Relaxed structures: P4/mcc TaTe4(100) on P-6m2 MoP(0001)

3 cells of TaTe4(100) on 15 of MoP(0001), with [011] along [11-20]; the film is strained by +3.3% and −2.8% in the plane and −0.4% along its normal. The learned potential PET-MAD placed the film on the substrate, for up to three pairs of terminations. DFT then relaxed up to 6 Å on each side of the interface, with the rest of the substrate held and the rest of the film rigid, and the same atoms of each slab alone.

The interface (60 Mo, 60 P, 12 Ta and 48 Te atoms), relaxed in r2SCAN+rVV10:
180
Lattice="-9.6876 0 0 4.8438 -13.9829 0 0 0 38.4" pbc="T T F"
P -4.843 -12.121 7.091
P -1.614 -12.121 7.091
P 1.615 -12.121 7.091
P -3.228 -9.324 7.091
P 0.001 -9.324 7.091
P 3.23 -9.324 7.091
P -4.843 -6.528 7.091
P -1.614 -6.528 7.091
P 1.615 -6.528 7.091
P -6.458 -3.731 7.091
P -3.228 -3.731 7.091
P 0.001 -3.731 7.091
P -8.072 -0.935 7.091
P -4.843 -0.935 7.091
P -1.614 -0.935 7.091
Mo -3.23 -11.19 8.682
Mo 0 -11.19 8.682
Mo 3.229 -11.19 8.682
Mo -4.844 -8.393 8.682
Mo -1.615 -8.393 8.682
Mo 1.614 -8.393 8.682
Mo -6.459 -5.596 8.682
Mo -3.23 -5.596 8.682
Mo 0 -5.596 8.682
Mo -8.073 -2.8 8.682
Mo -4.844 -2.8 8.682
Mo -1.615 -2.8 8.682
Mo -6.459 -0.003 8.682
Mo -3.23 -0.003 8.682
Mo 0 -0.003 8.682
P -4.844 -12.119 10.27
P -1.614 -12.119 10.27
P 1.615 -12.119 10.27
P -3.229 -9.322 10.27
P 0 -9.322 10.27
P 3.229 -9.322 10.27
P -4.844 -6.526 10.27
P -1.614 -6.526 10.27
P 1.615 -6.526 10.27
P -6.458 -3.729 10.27
P -3.229 -3.729 10.27
P 0 -3.729 10.27
P -8.073 -0.932 10.27
P -4.844 -0.932 10.27
P -1.614 -0.932 10.27
Mo -3.229 -11.186 11.865
Mo 0 -11.186 11.865
Mo 3.229 -11.186 11.865
Mo -4.844 -8.39 11.865
Mo -1.615 -8.39 11.865
Mo 1.615 -8.39 11.865
Mo -6.458 -5.593 11.865
Mo -3.229 -5.593 11.865
Mo 0 -5.593 11.865
Mo -8.073 -2.797 11.865
Mo -4.844 -2.797 11.865
Mo -1.615 -2.797 11.865
Mo -6.458 0 11.865
Mo -3.229 0 11.865
Mo 0 0 11.865
P -4.85 -12.127 13.444
P -1.614 -12.121 13.426
P 1.626 -12.126 13.436
P -3.233 -9.32 13.45
P 0.001 -9.306 13.438
P -8.081 -0.94 13.443
P -4.838 -0.939 13.444
P -6.451 -9.316 13.458
P -4.842 -6.529 13.471
P -1.622 -6.522 13.453
P 1.617 -6.515 13.463
P -6.447 -3.73 13.463
P -3.228 -3.732 13.457
P -0.003 -3.733 13.459
P -1.624 -0.943 13.451
Mo -3.235 -11.189 15.01
Mo 0.022 -11.162 14.988
Mo 3.229 -11.17 15.023
Mo -1.618 -8.394 15.021
Mo 1.619 -8.38 15.03
Mo -0.011 -5.597 15.039
Mo -8.067 -2.808 15.031
Mo -6.46 -0.015 15.001
Mo -0.024 -0.016 15.025
Mo 1.602 -13.976 15.068
Mo -4.831 -8.395 15.067
Mo -6.449 -5.597 15.065
Mo -3.238 -5.597 15.057
Mo -4.827 -2.787 15.053
Mo -1.621 -2.802 15.085
P -1.563 -12.088 16.55
P -4.848 -12.128 16.63
P 1.606 -12.076 16.637
P 0.006 -9.316 16.639
P -8.073 -0.939 16.614
P -3.213 -9.365 16.684
P -6.456 -9.284 16.665
P -1.641 -6.567 16.674
P -4.837 -6.54 16.709
P 1.609 -6.53 16.659
P -6.438 -3.726 16.667
P -3.221 -3.749 16.698
P 0.011 -3.748 16.662
P -4.876 -0.894 16.678
P -1.648 -0.932 16.672
Mo -1.7 -13.815 18.05
Mo -3.154 -11.367 18.079
Mo -0.025 -11.201 18.062
Mo 3.226 -11.223 18.113
Mo -1.578 -8.451 18.11
Mo -0.095 -5.591 18.138
Mo -8.119 -2.735 18.142
Mo -0.049 -0.052 18.134
Mo 1.564 -8.41 18.171
Mo -6.49 -5.606 18.242
Mo -3.151 -5.596 18.203
Mo -4.753 -2.727 18.171
Mo 1.556 -13.856 18.3
Mo -4.831 -8.442 18.272
Mo -1.565 -2.853 18.334
Te -6.438 -3.577 20.048
Te 3.423 -12.875 20.131
Te -0.39 -12.828 20.145
Te -3.011 -9.602 20.096
Te 3.084 -9.476 20.19
Te 1.383 -6.571 20.171
Te -4.819 -6.51 20.199
Te -3.313 -1.782 20.222
Te -1.556 -4.869 20.261
Te 0.215 -1.82 20.261
Te -0.277 -10.023 21.948
Te -6.127 -1.27 22.34
Te -3.499 -12.581 22.461
Ta -1.183 -3.104 22.62
Ta -5.453 -8.1 22.685
Te -2.774 -7.331 22.938
Ta 2.032 -6.189 22.897
Ta -0.666 -12.639 23.034
Ta -2.882 -10.043 22.995
Ta -3.438 -1.232 23.045
Te 2.061 -12.543 23.117
Te -3.7 -3.978 23.081
Te -8.107 -3.443 23.424
Te 1.615 -8.665 23.737
Te -0.389 -5.397 24.183
Te -4.915 -9.926 24.811
Te -5.749 -6.224 24.783
Te -1.306 -1.423 24.784
Te -1.135 -10.741 25.067
Te -5.185 -0.541 25.173
Te 1.28 -13.076 27.134
Te -2.571 -12.222 27.13
Te -3.564 -8.415 27.134
Te 2.273 -7.561 27.13
Te 1.28 -3.754 27.134
Te -2.571 -2.9 27.13
Te -5.813 -10.725 28.388
Te -0.317 -9.912 28.385
Te -0.969 -6.064 28.388
Te -5.16 -5.25 28.385
Te -5.813 -1.403 28.388
Te -0.317 -0.59 28.385
Ta -0.642 -12.649 29.24
Ta -3.064 -10.322 29.245
Ta -5.486 -7.988 29.24
Ta 1.78 -5.661 29.245
Ta -0.642 -3.327 29.24
Ta -3.064 -1 29.245
Te -3.343 -12.989 30.335
Te 2.058 -12.313 30.34
Te 1.501 -8.328 30.335
Te -2.786 -7.652 30.34
Te -3.343 -3.667 30.335
Te -7.63 -2.991 30.34
Te -1.432 -11.058 31.46
Te -4.696 -9.582 31.459
Te -6.276 -6.397 31.46
Te 0.148 -4.921 31.459
Te -1.432 -1.736 31.46
Te -4.696 -0.26 31.459

The strained slab of P4/mcc TaTe4(100) alone (12 Ta and 48 Te atoms), relaxed in r2SCAN+rVV10:
60
Lattice="-9.6876 0 0 4.8438 -13.9829 0 0 0 24" pbc="T T F"
Te 0.997 -13.325 6.481
Te -2.235 -11.813 6.482
Te -3.846 -8.663 6.481
Te -7.079 -7.153 6.481
Te 0.998 -4.003 6.482
Te -2.235 -2.491 6.481
Te -5.77 -10.59 7.675
Te -0.311 -9.886 7.674
Te -0.926 -5.929 7.675
Te -5.155 -5.226 7.674
Te -5.77 -1.268 7.675
Te -0.311 -0.564 7.674
Ta -0.619 -12.568 8.713
Ta -3.041 -10.238 8.714
Ta -5.462 -7.908 8.713
Ta 1.803 -5.578 8.715
Ta -0.619 -3.247 8.713
Ta -3.041 -0.916 8.715
Te -3.367 -12.966 9.62
Te 2.13 -12.171 9.621
Te 1.477 -8.306 9.621
Te -2.714 -7.51 9.621
Te -3.367 -3.644 9.621
Te -7.558 -2.851 9.62
Te -1.163 -10.715 10.858
Te -4.918 -9.761 10.859
Te -6.006 -6.054 10.859
Te -0.074 -5.1 10.859
Te -1.163 -1.393 10.859
Te -4.918 -0.439 10.859
Te 1.307 -12.997 13.029
Te -2.543 -12.143 13.025
Te -3.536 -8.336 13.029
Te 2.301 -7.482 13.025
Te -8.38 -3.675 13.029
Te -2.543 -2.821 13.025
Te -5.785 -10.646 14.283
Te -0.289 -9.832 14.28
Te -0.942 -5.985 14.283
Te -5.133 -5.171 14.28
Te -5.785 -1.324 14.283
Te -0.289 -0.51 14.28
Ta -0.614 -12.57 15.135
Ta -3.036 -10.242 15.14
Ta -5.458 -7.909 15.135
Ta 1.807 -5.581 15.14
Ta -0.614 -3.248 15.135
Ta -3.036 -0.92 15.14
Te -3.316 -12.91 16.23
Te 2.086 -12.234 16.234
Te 1.528 -8.249 16.23
Te -2.758 -7.573 16.234
Te -3.316 -3.588 16.23
Te -7.602 -2.912 16.234
Te -1.405 -10.979 17.354
Te -4.668 -9.502 17.354
Te -6.248 -6.318 17.354
Te 0.176 -4.842 17.354
Te -1.405 -1.657 17.354
Te -4.668 -0.181 17.354
